Relaxed surfaces of ScIn3N4 (Cm)

Miller indices refer to the conventional cell with roughly a = 12.8 Å, b = 3.5 Å, c = 6.1 Å, beta = 118.5°. A slab's termination, or an adsorbate's site, needn't be the most stable one. Unless it was free, the lattice is the bulk crystal's, which may come from another functional.

A (10-1) slab (12 In, 16 N and 4 Sc atoms), relaxed in r2SCAN with the first 16 atoms held:
32
Lattice="3.5421 0 0 0 11.2801 0 0 0 25.1499" pbc="T T F"
N 1.771 5.019 10.509
In 1.771 8.521 10.546
In 1.771 2.847 10.568
N 1.771 10.699 10.587
Sc 0 0.023 11.563
N 0 2.128 11.581
In 0 5.678 11.568
N 0 7.845 11.571
In 0 2.885 13.605
N 0 5.063 13.646
In 0 8.49 13.628
N 0 10.662 13.569
In 1.771 0.041 14.627
N 1.771 2.209 14.63
Sc 1.771 5.666 14.623
N 1.771 7.771 14.64
N 0 10.662 7.454
N 0 5.044 7.616
In 0 3.018 7.706
In 0 8.636 7.708
Sc 1.771 5.652 8.437
In 1.771 11.277 8.426
N 1.771 2.153 8.467
N 1.771 7.768 8.483
N 1.771 4.982 16.692
In 1.771 8.526 16.72
N 1.771 10.694 16.711
In 1.771 2.766 16.764
In 0 5.888 17.442
Sc 0 0.029 17.592
N 0 1.963 17.585
N 0 7.929 17.738

A (010) slab (18 In, 24 N and 6 Sc atoms), relaxed in r2SCAN:
48
Lattice="6.119 0 0 -0.0121 11.2801 0 0 0 23.7551" pbc="T T F"
N 6.062 3.387 7.367
Sc 0.035 0.012 7.458
N 1.959 0.599 7.52
N 2.039 6.288 7.533
N 0.012 9.315 7.504
In 0.153 5.437 7.645
In 1.88 2.653 7.689
In 1.817 8.338 7.662
N 5.145 0.59 9.208
In 5.072 2.755 9.181
N 3.067 3.531 9.218
Sc 3.081 5.647 9.191
N 5.08 6.29 9.203
In 5.112 8.465 9.166
N 3.066 9.076 9.232
In 3.059 11.231 9.203
N 2.024 0.63 11.003
In 2.061 2.801 11.024
N 0.003 3.451 10.961
In 0.021 5.623 11.001
N 2.107 6.221 11.004
In 2.041 8.398 11.029
N 0.014 9.149 10.983
Sc 0.008 11.257 10.975
In 5.106 2.758 12.726
In 5.114 8.441 12.731
N 5.173 0.581 12.751
N 3.08 3.509 12.772
Sc 3.074 5.617 12.78
N 5.078 6.27 12.753
N 3.056 9.091 12.794
In 3.075 11.263 12.755
N 0.013 3.436 14.523
N 2.079 6.23 14.547
N 0.002 9.171 14.537
Sc 0.028 0.007 14.564
N 2.026 0.65 14.552
In 2.058 2.825 14.589
In 0.006 5.591 14.553
In 2.006 8.395 14.574
In 4.882 2.698 16.093
In 4.933 8.293 16.066
In 3.206 11.077 16.11
N 5.105 0.648 16.222
N 5.012 6.239 16.235
N 3.077 3.675 16.251
Sc 3.088 5.652 16.297
N 2.996 9.027 16.388

A (11-1) slab (12 In, 16 N and 4 Sc atoms), relaxed in r2SCAN with the first 16 atoms held:
32
Lattice="6.6536 0 0 2.9027 5.9932 0 0 0 25.1402" pbc="T T F"
N 3.912 0.366 10.524
Sc 5.687 1.498 10.516
N 1.966 3.329 10.519
In 3.802 4.483 10.518
N 0.499 0.367 11.52
In 2.366 1.478 11.55
In 7.105 4.473 11.538
N 5.278 3.286 11.559
N 2.969 1.87 13.59
Sc 4.744 3.001 13.581
N 7.677 4.832 13.585
In 9.512 5.986 13.583
N 6.21 1.871 14.586
In 8.077 2.982 14.615
N 4.336 4.789 14.625
In 6.162 5.977 14.604
N 2.81 1.775 7.419
Sc 0.016 0.032 7.508
N 7.944 4.981 7.586
In 4.529 2.867 7.736
In 8.052 3.041 8.408
N 4.387 4.864 8.425
In 6.27 5.96 8.419
N 6.229 1.833 8.462
N 3.878 0.371 16.694
In 5.7 1.518 16.728
N 2.026 3.375 16.689
Sc 3.813 4.506 16.716
In 2.214 1.421 17.469
In 7.006 4.408 17.46
N 0.524 0.303 17.609
N 5.259 3.382 17.605

A (31-3) slab (18 In, 24 N and 6 Sc atoms), relaxed in r2SCAN with the first 16 atoms held:
48
Lattice="8.3284 0 0 -0.6939 8.3039 0 0 0 23.8049" pbc="T T F"
N 2.324 2.529 11.021
In 0.36 3.416 11.016
In 3.79 4.125 11.019
N 2.717 6.007 10.985
N 6.198 6.734 11.03
In 4.209 7.586 11.036
Sc 7.616 8.29 11.014
N 7.23 1.799 11.052
N 4.632 0.508 12.797
In 2.644 1.36 12.803
Sc 6.05 2.064 12.782
N 4.97 3.876 12.82
N 0.065 4.606 12.789
In 6.429 5.494 12.784
In 1.531 6.203 12.786
N 0.458 8.084 12.753
N 7.25 1.92 7.429
N 6.165 6.638 7.417
Sc 3.799 4.142 7.493
N 2.472 2.676 7.551
N 2.77 5.861 7.613
In 8.065 0.009 7.675
In 0.496 3.255 7.688
In 4.215 7.326 7.703
N 4.598 0.47 9.23
In 2.636 1.35 9.203
In 6.055 2.078 9.219
N 4.98 3.937 9.212
In 6.474 5.505 9.234
Sc 1.542 6.198 9.213
N 0.111 4.658 9.254
N 0.47 8.043 9.255
N 7.233 1.858 14.546
N 2.381 2.592 14.584
In 0.404 3.446 14.615
Sc 3.788 4.169 14.573
N 2.705 5.969 14.601
N 6.123 6.694 14.568
In 4.171 7.563 14.586
In 7.597 8.269 14.587
In 2.647 1.14 16.117
In 5.8 2.043 16.126
In 6.548 5.294 16.124
N 4.976 3.951 16.248
N 0.204 4.771 16.268
Sc 1.53 6.244 16.316
N 0.52 7.974 16.264
N 4.58 0.385 16.411
